Relaxed surfaces of Pd4Ag3 (Immm)

Miller indices refer to the conventional cell with roughly a = 2.8 Å, b = 4.1 Å, c = 19.9 Å. A slab's termination, or an adsorbate's site, needn't be the most stable one. Unless it was free, the lattice is the bulk crystal's, which may come from another functional.

A (110) slab (12 Ag and 16 Pd atoms), relaxed in RPBE:
28
Lattice="4.9984 0 0 -2.4992 10.0751 0 0 0 21.4339" pbc="T T F"
Ag 4.973 0.003 7.132
Ag -0.023 2.908 7.136
Ag 2.476 7.173 7.134
Pd 2.451 1.447 7.246
Pd -0.048 8.634 7.245
Pd 2.451 4.336 7.286
Pd -0.049 5.745 7.284
Ag 3.363 0.001 9.544
Pd 0.849 1.438 9.534
Ag 3.365 2.883 9.549
Ag 0.866 7.194 9.547
Pd -1.65 8.64 9.533
Pd 0.847 4.33 9.567
Pd 3.346 5.747 9.565
Pd 4.246 1.435 11.901
Ag 1.73 2.881 11.887
Pd -0.75 4.328 11.868
Pd 1.749 5.745 11.867
Ag -0.769 7.192 11.885
Pd 1.747 8.637 11.9
Ag -0.767 10.074 11.89
Pd 2.645 4.33 14.15
Pd 0.145 5.739 14.148
Pd 2.644 1.441 14.188
Pd 0.145 8.628 14.188
Ag 0.12 2.902 14.3
Ag 2.619 7.167 14.298
Ag -2.376 10.072 14.302

A (110) slab with H added as an adsorbate (24 Ag, 1 H and 32 Pd atoms), relaxed in RPBE with the first 28 atoms held:
57
Lattice="9.9969 0 0 -2.4992 10.0751 0 0 0 21.4339" pbc="T T F"
Ag 4.973 0.003 5.882
Ag 9.971 0.003 5.882
Ag -0.023 2.908 5.886
Ag 4.975 2.908 5.886
Ag 2.476 7.173 5.884
Ag 7.474 7.173 5.884
Pd 2.451 1.447 5.996
Pd 7.45 1.447 5.996
Pd 2.451 4.336 6.036
Pd 7.449 4.336 6.036
Pd -0.049 5.745 6.034
Pd 4.95 5.745 6.034
Pd -0.048 8.634 5.995
Pd 4.951 8.634 5.995
Ag 3.363 0.001 8.294
Ag 8.361 0.001 8.294
Pd 0.849 1.438 8.284
Pd 5.848 1.438 8.284
Ag 3.365 2.883 8.299
Ag 8.363 2.883 8.299
Pd 0.847 4.33 8.317
Pd 5.846 4.33 8.317
Pd 3.346 5.747 8.315
Pd 8.345 5.747 8.315
Ag 0.866 7.194 8.297
Ag 5.865 7.194 8.297
Pd -1.65 8.64 8.283
Pd 3.348 8.64 8.283
Ag 6.729 0.002 10.643
Ag 1.727 2.889 10.634
Ag 6.729 2.883 10.637
Pd -0.754 4.328 10.62
Pd 4.245 4.335 10.619
Pd 1.748 5.748 10.621
Pd 6.743 5.746 10.618
Ag -0.772 7.187 10.633
Ag 4.231 7.198 10.635
Ag 1.743 0.001 10.663
Pd 4.248 1.444 10.656
Pd 9.248 1.433 10.653
Pd 1.748 8.637 10.655
Pd 6.75 8.642 10.654
Pd 7.636 1.445 12.942
Pd 2.632 4.336 12.898
Pd 7.637 4.335 12.904
Pd 0.136 5.738 12.898
Pd 5.132 5.745 12.903
Pd 5.137 8.633 12.94
Pd 2.632 1.503 12.991
Ag 0.101 2.908 13.05
Ag 2.624 7.163 13.049
Ag 7.599 7.16 13.048
Pd 0.133 8.573 12.992
Ag 5.128 0.005 13.058
Ag 5.123 2.923 13.051
Ag -2.383 10.073 13.067
H 2.988 0 13.735

A (110) slab with H added as an adsorbate (24 Ag, 1 H and 32 Pd atoms), relaxed in RPBE with the first 28 atoms held:
57
Lattice="9.9969 0 0 -2.4992 10.0751 0 0 0 21.4339" pbc="T T F"
Ag 4.973 0.003 5.882
Ag 9.971 0.003 5.882
Ag -0.023 2.908 5.886
Ag 4.975 2.908 5.886
Ag 2.476 7.173 5.884
Ag 7.474 7.173 5.884
Pd 2.451 1.447 5.996
Pd 7.45 1.447 5.996
Pd 2.451 4.336 6.036
Pd 7.449 4.336 6.036
Pd -0.049 5.745 6.034
Pd 4.95 5.745 6.034
Pd -0.048 8.634 5.995
Pd 4.951 8.634 5.995
Ag 3.363 0.001 8.294
Ag 8.361 0.001 8.294
Pd 0.849 1.438 8.284
Pd 5.848 1.438 8.284
Ag 3.365 2.883 8.299
Ag 8.363 2.883 8.299
Pd 0.847 4.33 8.317
Pd 5.846 4.33 8.317
Pd 3.346 5.747 8.315
Pd 8.345 5.747 8.315
Ag 0.866 7.194 8.297
Ag 5.865 7.194 8.297
Pd -1.65 8.64 8.283
Pd 3.348 8.64 8.283
Ag 1.728 0.002 10.642
Ag 6.726 0.006 10.641
Ag 1.728 2.884 10.645
Ag 6.72 2.884 10.635
Pd -0.764 4.331 10.622
Pd 4.239 4.341 10.627
Pd 1.745 5.737 10.635
Pd 6.739 5.75 10.623
Ag -0.773 7.194 10.639
Ag 4.222 7.199 10.637
Pd 4.24 1.441 10.653
Pd 9.242 1.443 10.658
Pd 1.741 8.641 10.653
Pd 6.741 8.643 10.652
Pd 2.633 1.436 12.947
Pd 7.631 1.449 12.943
Pd 7.615 4.334 12.903
Pd 5.129 5.749 12.905
Pd 0.109 5.764 12.943
Pd 0.124 8.64 12.944
Pd 5.126 8.639 12.943
Ag 5.11 2.904 13.045
Pd 2.64 4.324 12.951
Ag 7.594 7.179 13.046
Ag 0.108 0.004 13.057
Ag 5.11 0.001 13.053
Ag 0.097 2.9 13.067
Ag 2.609 7.182 13.054
H 1.186 4.716 13.785

A (110) slab with S added as an adsorbate (24 Ag, 32 Pd and 1 S atoms), relaxed in RPBE with the first 28 atoms held:
57
Lattice="9.9969 0 0 -2.4992 10.0751 0 0 0 21.4339" pbc="T T F"
Ag 4.973 0.003 5.882
Ag 9.971 0.003 5.882
Ag -0.023 2.908 5.886
Ag 4.975 2.908 5.886
Ag 2.476 7.173 5.884
Ag 7.474 7.173 5.884
Pd 2.451 1.447 5.996
Pd 7.45 1.447 5.996
Pd 2.451 4.336 6.036
Pd 7.449 4.336 6.036
Pd -0.049 5.745 6.034
Pd 4.95 5.745 6.034
Pd -0.048 8.634 5.995
Pd 4.951 8.634 5.995
Ag 3.363 0.001 8.294
Ag 8.361 0.001 8.294
Pd 0.849 1.438 8.284
Pd 5.848 1.438 8.284
Ag 3.365 2.883 8.299
Ag 8.363 2.883 8.299
Pd 0.847 4.33 8.317
Pd 5.846 4.33 8.317
Pd 3.346 5.747 8.315
Pd 8.345 5.747 8.315
Ag 0.866 7.194 8.297
Ag 5.865 7.194 8.297
Pd -1.65 8.64 8.283
Pd 3.348 8.64 8.283
Ag 6.715 0.002 10.647
Ag 1.725 2.889 10.629
Ag 6.724 2.879 10.631
Pd -0.756 4.321 10.616
Pd 4.246 4.334 10.615
Pd 6.74 5.749 10.615
Pd 1.752 5.751 10.617
Ag -0.775 7.186 10.628
Ag 4.227 7.202 10.63
Ag 1.741 0.001 10.67
Pd 4.237 1.438 10.672
Pd 9.249 1.426 10.654
Pd 1.736 8.643 10.672
Pd 6.751 8.647 10.655
Pd 7.652 1.438 12.925
Pd 7.628 4.319 12.898
Pd 2.622 4.357 12.878
Pd 0.12 5.72 12.878
Pd 5.13 5.753 12.895
Pd 5.155 8.637 12.926
Pd 2.617 1.579 13.023
Ag 7.589 7.141 13.048
Pd 0.115 8.495 13.024
Ag 5.172 0.01 13.121
Ag 0.092 2.912 13.051
Ag 5.13 2.936 13.051
Ag 2.633 7.163 13.051
Ag -2.372 10.068 13.094
S 3.088 0 14.551

A (110) slab with S added as an adsorbate (24 Ag, 32 Pd and 1 S atoms), relaxed in RPBE with the first 28 atoms held:
57
Lattice="9.9969 0 0 -2.4992 10.0751 0 0 0 21.4339" pbc="T T F"
Ag 4.973 0.003 5.882
Ag 9.971 0.003 5.882
Ag -0.023 2.908 5.886
Ag 4.975 2.908 5.886
Ag 2.476 7.173 5.884
Ag 7.474 7.173 5.884
Pd 2.451 1.447 5.996
Pd 7.45 1.447 5.996
Pd 2.451 4.336 6.036
Pd 7.449 4.336 6.036
Pd -0.049 5.745 6.034
Pd 4.95 5.745 6.034
Pd -0.048 8.634 5.995
Pd 4.951 8.634 5.995
Ag 3.363 0.001 8.294
Ag 8.361 0.001 8.294
Pd 0.849 1.438 8.284
Pd 5.848 1.438 8.284
Ag 3.365 2.883 8.299
Ag 8.363 2.883 8.299
Pd 0.847 4.33 8.317
Pd 5.846 4.33 8.317
Pd 3.346 5.747 8.315
Pd 8.345 5.747 8.315
Ag 0.866 7.194 8.297
Ag 5.865 7.194 8.297
Pd -1.65 8.64 8.283
Pd 3.348 8.64 8.283
Ag 6.711 0.004 10.639
Ag 1.723 2.892 10.625
Ag 6.724 2.883 10.631
Pd -0.755 4.319 10.615
Pd 4.247 4.333 10.614
Pd 1.752 5.758 10.616
Pd 6.741 5.752 10.614
Ag -0.778 7.185 10.624
Ag 4.227 7.203 10.628
Ag 1.732 0.002 10.674
Pd 4.231 1.441 10.673
Pd 9.243 1.42 10.665
Pd 1.73 8.644 10.673
Pd 6.745 8.655 10.666
Pd 7.623 1.438 12.929
Pd 7.639 4.325 12.898
Pd 2.632 4.36 12.878
Pd 0.133 5.719 12.879
Pd 5.137 5.758 12.894
Pd 5.125 8.646 12.928
Pd 2.659 1.593 13.015
Ag 0.093 2.906 13.049
Ag 7.59 7.149 13.045
Pd 0.156 8.487 13.017
Ag 5.109 0.011 13.085
Ag 5.144 2.945 13.054
Ag 2.646 7.161 13.056
Ag -2.406 10.068 13.168
S 2.281 0.004 14.552
